Relaxed surfaces of TiFeP (Pnma)

Miller indices refer to the conventional cell with roughly a = 6.0 Å, b = 3.6 Å, c = 6.8 Å. A slab's termination, or an adsorbate's site, needn't be the most stable one. Unless it was free, the lattice is the bulk crystal's, which may come from another functional.

A (112) slab (16 Fe, 16 P and 16 Ti atoms), relaxed in RPBE:
48
Lattice="7.0452 0 0 -3.2872 9.2512 0 0 0 22.8841" pbc="T T F"
P -0.607 4.505 7.394
P 2.12 2.174 7.463
Fe 0.748 6.307 7.646
Ti 4.084 3.697 7.811
Ti 2.655 8.355 7.926
Fe 1.52 0.151 8.015
Fe 4.063 1.155 8.123
Ti -0.362 2.078 8.265
P 2.842 5.87 8.384
Ti -1.788 6.581 8.379
P 0.127 8.281 8.362
Fe 1.42 4.053 8.461
Fe -0.982 4.307 9.658
P 0.234 0.113 9.798
P 4.709 2.515 9.855
Ti 2.237 1.751 10.018
Ti 0.828 6.326 10.007
Fe 3.455 7.241 10.228
Fe -1.093 8.272 10.323
Ti 4.773 0.027 10.49
Ti 3.371 4.563 10.561
P 0.946 3.835 10.737
Fe -0.404 2.015 10.903
P -1.653 6.152 10.856
Fe 4.162 2.182 11.981
P 2.124 7.297 12.028
P 2.812 0.362 12.147
Ti -2.9 8.886 12.323
Ti -1.015 4.17 12.395
Fe 1.564 5.176 12.561
Fe 4.061 6.207 12.656
Ti 1.521 2.447 12.866
Ti -0.357 7.122 12.877
P 6.094 1.682 13.029
P 3.524 4.084 13.087
Fe 1.453 9.142 13.226
Fe 2.338 0.144 14.423
P 0.343 5.167 14.522
Ti 2.259 6.867 14.505
P -2.372 7.578 14.5
Ti 4.12 2.119 14.619
Fe -0.305 3.042 14.761
Fe 2.238 4.046 14.869
Ti 4.861 5.094 14.958
Ti 6.719 0.501 15.073
Fe -0.277 7.142 15.238
P 1.638 2.023 15.421
P 1.078 8.944 15.49

A (112) slab with N added as an adsorbate (16 Fe, 1 N, 16 P and 16 Ti atoms), relaxed in RPBE with the first 24 atoms held:
49
Lattice="7.0452 0 0 -3.2872 9.2512 0 0 0 22.8841" pbc="T T F"
P -0.607 4.505 6.144
P 2.12 2.174 6.213
Fe 0.748 6.307 6.396
Ti 4.084 3.697 6.561
Ti 2.655 8.355 6.676
Fe 1.52 0.151 6.765
Fe 4.063 1.155 6.873
Ti -0.362 2.078 7.015
P 2.842 5.87 7.134
Ti -1.788 6.581 7.129
P 0.127 8.281 7.112
Fe 1.42 4.053 7.211
Fe -0.982 4.307 8.408
P 0.234 0.113 8.548
P 4.709 2.515 8.605
Ti 2.237 1.751 8.768
Ti 0.828 6.326 8.757
Fe 3.455 7.241 8.978
Fe -1.093 8.272 9.073
Ti 4.773 0.027 9.24
Ti 3.371 4.563 9.311
P 0.946 3.835 9.487
P -1.653 6.152 9.606
Fe -0.404 2.015 9.653
Fe 4.172 2.188 10.734
P 2.15 7.281 10.826
P 2.827 0.371 10.878
Ti -2.887 8.918 11.024
Ti -1.018 4.167 11.148
Fe 1.56 5.151 11.348
Fe 4.048 6.189 11.41
Ti 1.53 2.438 11.61
Ti -0.313 7.142 11.627
P 6.106 1.684 11.772
P 3.515 4.068 11.844
Fe 1.473 9.157 11.958
Fe 2.362 0.171 13.138
P -2.344 7.639 13.145
P 0.293 5.156 13.263
Ti 4.158 2.116 13.369
Fe -0.273 3.034 13.482
Ti 2.324 6.762 13.459
Fe 2.219 4.069 13.692
Ti 6.716 0.483 13.812
Ti 4.787 5.193 13.817
Fe -0.32 7.132 13.956
P 1.641 2.008 14.161
P 1.071 8.923 14.198
N 3.12 5.421 14.62
